Relaxed structures: amorphous Na34Si34Al32 oxide

A learned potential made each cell by melting and quenching, and DFT then relaxed it at 0 K.

A cell of the glass, with its volume free (Al14Na14O56Si14), relaxed in r2SCAN+rVV10:
98
Lattice="11.2277 0 0 0 11.2277 0 0 0 11.2277" pbc="T T T"
O 0.432 6.057 0.273
O 8.548 6.649 0.454
Na 1.648 10.579 0.489
Na 7.552 2.945 0.572
O 3.156 4.227 0.575
O 4.079 6.714 0.64
Al 1.995 2.944 0.88
Al 10.127 7.283 0.863
O 5.339 2.484 1.198
O 10.963 0.036 1.396
O 2.817 1.493 1.441
Si 3.626 5.419 1.52
O 6.81 9.139 1.499
Al 2.925 7.971 1.559
Na 6.551 6.703 1.82
O 9.701 8.774 1.802
Al 0.715 5.417 1.893
O 4.96 11.131 1.941
Si 4.351 1.422 1.989
O 0.873 3.705 1.975
O 2.337 6.196 2.272
Si 10.237 10.247 2.338
O 10.477 6.228 2.426
O 4.389 8.545 2.398
Si 5.532 9.664 2.42
O 4.809 5.056 2.526
O 1.837 9.017 2.46
O 7.359 3.262 2.754
Al 5.548 3.483 2.849
Al 7.937 9.067 2.931
Na 0.601 1.673 3.028
O 8.821 10.624 3.094
Na 7.168 0.884 3.403
O 4.564 2.102 3.479
O 7.974 7.4 3.511
Al 9.371 6.388 3.803
O 6.394 9.789 3.821
O 11.164 10.022 3.76
Si 1.607 9.742 3.857
O 2.229 0.004 4.014
Si 7.56 3.777 4.304
O 10.188 1.275 4.46
O 8.69 4.901 4.481
O 6.018 4.178 4.594
Na 6.054 6.489 4.66
O 10.499 6.947 5.032
O 7.864 2.428 5.188
O 1.922 8.862 5.204
Al 10.226 10.841 5.19
O 1.624 2.492 5.411
Na 1.5 6.541 5.406
Na 4.023 3.049 5.527
O 9.339 9.342 5.516
Al 1.967 0.803 5.556
Si 9.312 1.871 5.691
Na 7.275 10.21 6.046
Si 9.978 8.011 6.157
O 0.574 10.989 6.167
O 9.1 0.485 6.511
O 10.077 3.043 6.46
Al 0.588 3.151 6.645
O 3.328 0.66 6.668
Na 9.746 5.193 6.674
O 3.271 5.893 6.815
Al 1.295 9.439 6.771
O 5.993 6.484 6.895
O 8.792 7.196 6.884
O 0.791 4.828 7.036
O 11.208 8.382 7.143
Si 4.513 6.594 7.564
Al 7.325 7.319 7.725
O 4.24 8.207 7.717
O 6.758 9.001 7.938
O 0.78 2.106 8.079
Al 2.107 5.308 8.078
Si 3.274 11.226 8.144
Na 10.689 0.274 8.181
O 2.129 10.079 8.17
Si 5.273 9.103 8.62
O 4.733 10.628 8.598
O 2.732 3.772 8.755
O 4.511 5.93 9.051
Si 1.927 2.423 9.164
O 1.516 6.536 9.168
O 2.971 1.159 9.272
O 7.632 6.682 9.278
O 5.411 8.434 10.095
Na 4.693 3.769 10.15
Na 10.755 4.182 10.304
O 8.555 4.294 10.334
Si 7.846 5.697 10.547
Al 5.124 6.742 10.454
Si 0.98 7.305 10.471
O 1.202 2.603 10.599
O 10.775 8.084 10.571
Na 7.792 8.733 10.697
O 6.282 5.548 11.095
O 2.099 8.216 11.223

A cell of the glass, with its volume free (Al13Na15O57Si15), relaxed in r2SCAN+rVV10:
100
Lattice="10.8906 0 0 0 10.8906 0 0 0 10.8906" pbc="T T T"
O 3.263 5.24 0.226
Na 3.608 9.706 0.161
Si 4.565 1.451 0.368
O 1.255 7.71 0.432
O 10.164 9.995 0.361
O 4.417 3.086 0.577
O 9.045 4.16 0.786
O 6.063 1.16 0.916
O 0.579 3.135 1.004
Al 6.721 10.437 1.068
O 9.387 1.548 1.176
O 6.519 6.483 1.341
O 3.339 0.924 1.357
Si 9.902 3.029 1.557
O 5.505 9.36 1.612
Si 9.635 10.874 1.595
O 3.513 7.423 1.806
Na 10.353 7.746 1.855
Al 5.252 7.707 1.969
Na 2.477 4.043 2.12
O 8.168 10.368 2.104
Na 6.528 2.744 2.43
O 10.762 10.808 2.784
Si 7.201 6.385 2.879
Si 3.318 1.022 2.977
O 8.705 6.82 3.082
O 9.775 3.108 3.164
Al 2.484 7.445 3.281
O 4.843 1.278 3.429
O 1.762 5.815 3.416
O 1.035 8.489 3.39
O 2.592 10.509 3.406
O 6.083 7.414 3.533
O 6.855 4.893 3.594
O 2.469 2.204 3.706
Si 1.007 10.076 3.689
Na 7.161 9.42 3.921
Si 9.975 3.285 4.758
O 3.358 7.671 4.793
O 6.797 2.629 4.857
Si 1.661 5.186 4.9
Al 5.513 1.435 5.036
O 0.425 4.14 4.954
Si 7.196 4.18 5.04
Na 9.951 6.616 5.029
O 0.772 10.535 5.213
O 8.804 4.283 5.297
O 2.976 4.361 5.333
Al 2.828 2.611 5.42
O 5.699 10.657 5.419
Na 3.49 9.92 5.513
Na 5.478 7.098 5.574
O 9.947 1.969 5.684
O 4.354 2.125 6.13
O 1.326 6.252 6.075
O 7.45 8.757 6.076
Al 0.385 0.974 6.273
O 6.547 4.924 6.34
Al 2.665 7.373 6.399
O 10.113 8.535 6.421
O 1.682 2.065 6.588
Al 6.27 9.852 6.815
Na 4.456 4.466 6.968
Si 8.656 8.222 7.019
O 8.587 6.622 7.14
O 2.167 8.874 7.051
Al 0.529 9.23 7.336
O 3.93 6.622 7.378
O 5.136 8.858 7.662
O 0.218 0.03 7.761
Al 7.34 5.625 7.808
O 6.883 0.186 7.915
Na 1.3 4.7 7.944
Na 9.015 2.449 8.052
Na 5.405 1.913 8.264
Na 2.5 1.003 8.468
Si 4.804 7.485 8.471
O 8.406 8.967 8.456
O 6.207 6.645 8.711
O 8.067 4.581 9.006
Si 7.838 10.412 9.049
O 4.706 4.021 9.062
O 0.21 8.835 9.114
O 1.625 6.492 9.247
O 9.044 0.541 9.28
O 10.639 3.611 9.436
Al 10.617 10.664 9.623
O 4.249 0.846 9.835
O 2.282 3.211 9.778
Si 0.461 7.39 9.915
O 4.075 7.73 9.911
O 0.789 1.135 10.078
Al 9.451 4.802 10.065
O 9.959 6.523 10.164
Si 0.818 2.712 10.301
Si 3.676 3.95 10.256
Na 7.749 7.677 10.358
O 7.117 9.886 10.371
Na 6.272 4.95 10.533
Al 2.784 6.88 10.813

A cell of the glass, with its volume free (Al14Na14O56Si14), relaxed in r2SCAN+rVV10:
98
Lattice="10.9203 0 0 0 10.9203 0 0 0 10.9203" pbc="T T T"
O 9.4 0.581 0.115
O 3.289 2.044 0.104
Si 8.862 5.86 0.176
Na 1.034 6.014 0.41
O 5.289 0.129 0.471
Si 1.978 2.94 0.491
O 7.863 7.109 0.496
O 0.736 1.906 0.694
Si 9.682 10.043 0.713
Na 7.285 0.724 1.177
Al 3.984 0.885 1.228
O 0.265 9.849 1.322
O 9.752 5.507 1.531
Na 6.678 3.59 1.568
Al 3.4 8.893 1.626
O 2.853 10.552 1.582
Na 5.943 6.615 1.655
O 1.911 7.93 2.005
O 2.271 3.468 2.068
O 8.749 10.008 2.097
O 4.698 4.696 2.332
Na 0.837 0.839 2.609
O 4.375 1.985 2.624
O 8.853 3.329 2.599
Si 0.752 8.882 2.6
O 4.603 8.256 2.666
Si 3.727 3.564 2.832
Si 9.195 4.852 2.962
O 10.254 8.089 2.957
O 6.864 1.9 3.136
O 7.788 5.619 3.312
Si 8.922 8.963 3.343
O 5.393 10.606 3.399
O 7.431 8.366 3.507
Si 5.521 1.23 3.695
Na 3.793 6.371 3.792
Al 8.435 2.214 3.913
O 1.224 9.787 3.864
Al 5.564 8.91 4.047
O 9.957 1.306 4.078
O 10.208 4.841 4.25
Na 0.927 3.131 4.251
O 3.342 3.659 4.431
Al 7.202 6.792 4.425
O 5.578 7.177 4.798
O 9.404 9.412 4.924
O 2.42 1.328 4.961
O 7.756 0.476 5.102
O 5.036 1.793 5.128
Al 1.747 10.664 5.318
Al 9.569 0.328 5.478
O 8.317 3.193 5.482
Si 3.543 2.391 5.557
O 8.193 7.198 5.775
O 5.779 9.626 5.756
Al 9.824 4.194 5.894
O 0.297 0.105 6.27
Si 8.947 8.486 6.323
Si 6.886 10.647 6.282
O 2.848 9.849 6.392
O 0.201 3.108 6.476
Al 7.758 2.296 6.942
O 8.043 9.664 7.025
O 9.212 1.255 7.106
O 3.506 2.841 7.065
Na 6.101 7.602 7.136
O 9.719 5.251 7.217
O 6.588 0.949 7.311
Al 0.027 1.592 7.307
O 10.105 8.03 7.329
Si 3.36 9.577 7.852
O 7.404 3.454 8.193
Al 9.381 6.577 8.207
O 4.125 8.113 8.166
Na 10.886 9.699 8.519
O 7.824 7.203 8.593
Na 5.023 1.915 8.729
Na 0.129 4.336 8.748
Na 3.063 4.45 8.656
O 4.19 10.64 8.756
O 0.449 1.126 8.937
O 2.108 9.105 8.93
Na 7.89 0.275 9.162
Si 3.112 7.855 9.491
O 9.487 3.004 9.71
Si 7.877 3.307 9.749
O 2.567 6.433 9.72
O 6.661 9.378 9.794
O 9.942 6.144 9.897
Al 7.852 8.185 10.011
Al 5.107 9.922 10.138
Na 2.017 0.128 10.287
Al 10.485 1.759 10.334
O 1.612 4.031 10.349
O 9.379 9.06 10.399
O 6.96 2.218 10.459
O 7.797 4.677 10.692
O 3.929 8.59 10.775

A cell of the glass, with its volume free (Al13Na15O57Si15), relaxed in r2SCAN+rVV10:
100
Lattice="11.1765 0 0 0 11.1765 0 0 0 11.1765" pbc="T T T"
O 10.362 8.15 0.078
Na 8.027 9.582 0.47
Al 4.806 11.006 0.487
O 8.22 0.839 0.818
Al 9.988 0.482 0.904
Na 3.84 2.655 1.047
O 11.09 1.787 1.138
Al 8.674 4.143 1.056
O 8.076 5.905 1.08
O 5.653 1.241 1.252
O 1.924 4.015 1.408
O 3.988 7.138 1.475
Al 10.638 8.644 1.744
Si 7.168 1.583 1.79
O 10.202 4.317 1.798
O 4.756 9.895 1.825
O 7.462 3.161 1.879
O 9.985 10.243 1.897
Al 0.396 3.24 2.009
O 6.879 8.079 1.973
Al 5.106 8.228 2.22
Si 8.005 6.982 2.344
O 0.976 8.363 2.522
Na 2.403 5.999 2.593
O 9.44 7.644 2.609
O 7.357 0.9 3.325
Na 10.651 5.779 3.431
O 0.821 3.259 3.716
O 7.578 6.195 3.675
Na 5.186 10.967 3.856
O 9.575 2.312 3.952
O 5.087 7.711 3.953
Na 9.205 9.474 4.1
Si 1.185 8.258 4.162
O 1.325 6.665 4.446
Si 8.338 1.478 4.521
O 2.575 9.063 4.594
Na 8.092 4.414 4.826
Al 6.39 6.812 4.786
Si 10.829 3.047 4.855
O 11.132 8.881 5.008
Al 3.979 8.313 5.244
O 10.312 4.515 5.3
O 8.951 0.218 5.41
O 7.427 2.405 5.463
Na 1.764 4.84 5.536
Na 0.537 11.001 5.632
O 6.038 5.432 5.767
O 5.111 9.639 5.838
O 7.144 7.988 5.893
O 0.16 2.037 5.982
Na 10.924 6.79 6.212
O 3.758 6.899 6.248
Al 4.594 5.431 6.729
Si 6.407 9.193 6.713
O 3.9 3.777 6.911
Si 8.842 0.059 7.058
Al 7.277 2.507 7.183
O 7.578 10.227 7.168
O 5.738 1.865 7.597
Na 1.357 2.875 7.576
O 1.364 5.228 7.738
Na 7.087 6.45 7.657
O 10.25 10.71 7.693
O 8.455 1.395 7.851
Si 4.414 2.655 7.984
O 7.544 3.989 8.02
O 5.865 8.657 8.139
Na 2.732 7.23 8.238
O 3.27 1.525 8.277
O 10.092 4.399 8.38
O 4.965 5.802 8.413
Si 0.183 5.368 8.788
O 10.936 6.963 8.852
Si 8.63 4.455 9.118
O 1.09 0.656 9.15
Si 11.028 10.765 9.157
O 0.557 9.333 9.308
O 8.293 5.996 9.446
O 4.687 3.37 9.46
Si 2.504 1.288 9.717
Si 5.64 8.853 9.737
Na 7.31 1.061 9.849
Si 4.795 4.963 9.765
O 4.174 8.242 10.012
Si 0.255 7.932 10.091
Na 10.755 2.591 10.169
O 2.071 2.771 10.16
O 10.025 0.033 10.323
O 0.456 4.897 10.302
O 5.791 10.38 10.314
O 8.664 3.613 10.514
O 3.352 5.414 10.486
O 6.825 8.028 10.455
O 1.668 7.426 10.655
O 5.918 5.282 10.835
Al 7.241 6.391 10.756
O 3.371 0.567 10.875
Al 1.95 4.34 10.899
Al 3.31 7.205 11.095

A cell of the glass, with its volume free (Al14Na14O56Si14), relaxed in r2SCAN+rVV10:
98
Lattice="10.9832 0 0 0 10.9832 0 0 0 10.9832" pbc="T T T"
O 4.531 4.556 0.042
O 9.571 10.696 0.014
Si 0.001 0.394 0.245
Al 0.166 3.402 0.156
Si 8.205 4.393 0.39
O 7.481 8.61 0.365
Na 2.939 2.909 0.496
O 0.08 1.838 0.941
O 8.177 5.87 1.011
Si 1.382 6.024 0.999
O 1.237 4.409 1.114
O 5.489 6.908 1.079
Na 4.102 8.711 1.08
O 0.858 10.265 1.088
Si 4.456 5.705 1.19
Al 7.149 10.247 1.248
O 2.995 6.374 1.31
Na 10.155 8.622 1.268
Al 7.174 7.204 1.396
O 7.841 3.348 1.57
O 5.428 10.494 1.895
O 4.858 2.178 2.031
O 0.512 6.852 2.013
O 2.975 0.464 2.25
Si 4.532 0.633 2.608
O 4.819 4.892 2.554
O 8.056 9.995 2.701
Al 1.507 10.616 2.668
Si 5.054 3.406 3.109
Na 9.697 6.254 3.066
O 7.59 7.469 3.068
Si 8.018 3.153 3.167
O 8.674 1.758 3.491
O 1.819 9.195 3.659
O 0.142 0.086 3.777
O 6.5 3.321 3.794
O 9.892 8.488 3.834
Si 8.249 8.819 3.808
O 8.8 4.385 3.888
Na 1.596 6.847 4.035
O 4.685 0.704 4.251
O 3.929 3.24 4.261
Al 9.97 1.215 4.483
Na 6.806 5.844 4.51
Al 0.244 9.403 4.492
O 10.952 2.704 4.865
Si 3.983 1.894 5.188
Al 9.902 4.135 5.243
O 7.765 8.935 5.303
Na 3.256 10.047 5.302
O 10.737 5.657 5.373
O 2.483 1.406 5.495
O 9.399 0.716 6.056
Al 1.275 2.546 6.057
O 0.529 9.166 6.161
O 6.011 6.281 6.432
Na 9.292 7.557 6.371
O 4.838 2.215 6.485
O 2.112 6.827 6.497
O 1.803 4.085 6.601
O 9.227 3.586 6.746
Na 3.927 5.159 6.674
Al 0.904 5.579 6.725
Na 7.305 10.475 6.786
Al 1.736 8.388 7.167
Al 9.533 1.961 7.285
O 0.443 1.813 7.499
O 3.153 9.375 7.454
Na 10.388 10.251 7.823
Si 6.078 6.77 7.929
Al 4.538 1.595 8.066
O 10.856 5.992 8.134
O 5.197 10.936 8.134
O 5.363 8.21 8.229
O 2.872 1.431 8.53
Na 8.834 4.875 8.542
Si 4.415 9.512 8.506
O 7.548 6.929 8.646
O 5.272 5.514 8.748
O 0.827 8.363 8.672
O 8.881 1.48 8.778
O 8.285 9.726 8.794
Si 1.352 1.739 8.884
O 5.116 2.78 9.235
Si 0.121 7.059 9.338
O 0.75 0.458 9.731
Si 5.525 4.252 9.732
Al 8.189 8.236 9.672
Al 8.344 0.208 9.797
O 1.204 3.06 9.771
O 9.768 7.559 10.083
O 3.995 9.585 10.05
O 7.083 4.263 10.191
Na 1.87 9.506 10.176
O 1.185 6.478 10.426
Na 4.984 0.562 10.602
O 9.636 4.116 10.704
O 7.071 0.4 10.947

A cell of the glass, with its volume free (Al13Na15O57Si15), relaxed in r2SCAN+rVV10:
100
Lattice="11.0131 0 0 0 11.0131 0 0 0 11.0131" pbc="T T T"
Al 7.574 6.08 0.004
O 3.681 4.806 0.082
O 2.308 8.567 0.209
O 8.098 2.85 0.577
O 6.042 5.295 0.61
Al 9.478 3.919 0.663
O 4.793 9.677 0.829
O 8.871 5.562 1.079
O 5.993 1.477 1.257
Si 4.489 5.548 1.356
O 4.361 7.13 1.447
Si 2.232 0.914 1.469
Al 3.514 8.652 1.467
O 2.008 2.543 1.596
Al 5.179 0.004 1.81
Na 9.721 10.435 1.781
Si 7.301 2.265 1.85
O 10.524 3.43 1.879
Na 6.484 8.36 1.988
O 0.811 0.489 2.245
O 3.592 0.629 2.321
Na 4.328 2.766 2.251
Na 1.697 4.799 2.36
Al 0.466 2.238 2.575
Al 9.443 6.163 2.635
O 8.196 1.261 2.744
O 4.013 4.814 2.656
O 6.713 3.461 2.836
O 8.767 7.799 2.831
O 0.105 6.167 3.036
O 6.101 10.35 3.113
O 3.021 9.016 3.187
O 8.71 5.064 3.772
Al 7.428 0.14 3.868
Si 7.298 4.381 4.071
O 8.812 10.123 4.144
O 0.419 2.512 4.262
Si 9.011 8.523 4.287
Na 0.988 10.291 4.365
O 6.246 5.513 4.509
Na 4.141 0.141 4.632
Al 0.54 6.817 4.573
O 2.299 6.899 4.603
Si 3.28 8.175 4.558
Na 3.912 5.124 4.743
O 4.844 7.854 4.721
O 10.559 8.285 4.77
O 6.518 0.907 5.193
O 7.645 3.339 5.29
Al 6.312 7.087 5.274
O 7.859 7.928 5.281
Na 9.975 3.978 5.362
O 2.216 0.882 5.48
Si 1.295 2.178 5.591
O 2.189 3.533 5.851
O 2.781 9.086 5.922
O 0.166 5.807 5.972
Si 6.977 2.142 6.158
O 0.176 1.959 6.789
O 5.669 2.764 6.905
O 3.955 5.466 6.903
O 6.142 6.983 6.998
O 8.068 1.457 7.136
Na 6.463 10.5 7.211
Al 2.759 4.264 7.302
Si 0.519 6.153 7.501
Na 8.335 7.412 7.545
Si 2.457 8.623 7.479
O 1.163 7.652 7.559
Al 9.684 1.943 7.683
Si 4.797 6.562 7.744
Na 2.487 0.833 7.774
O 9.36 3.667 7.818
O 3.779 7.846 8.036
O 1.549 5.132 8.244
Si 4.882 2.328 8.297
O 3.372 2.995 8.341
O 4.841 0.746 8.374
O 10.141 6.143 8.356
O 2.17 9.79 8.587
O 9.038 9.105 8.941
O 9.831 0.816 9.019
Si 9.443 4.771 8.971
O 6.424 9.323 9.03
O 5.108 6.009 9.205
O 5.664 3.056 9.538
O 8.005 5.299 9.523
Na 4.466 9.941 9.638
Si 9.661 10.421 9.746
Si 7.652 9.069 9.949
Na 7.117 1.373 10.048
Na 2.816 6.704 10.009
Al 5.191 4.588 10.143
O 10.343 4.15 10.178
Na 1.701 3.473 10.297
Al 1.635 9.882 10.331
O 10.941 10.005 10.593
O 8.306 10.419 10.781
O 2.313 0.384 10.954
O 7.555 7.812 10.961
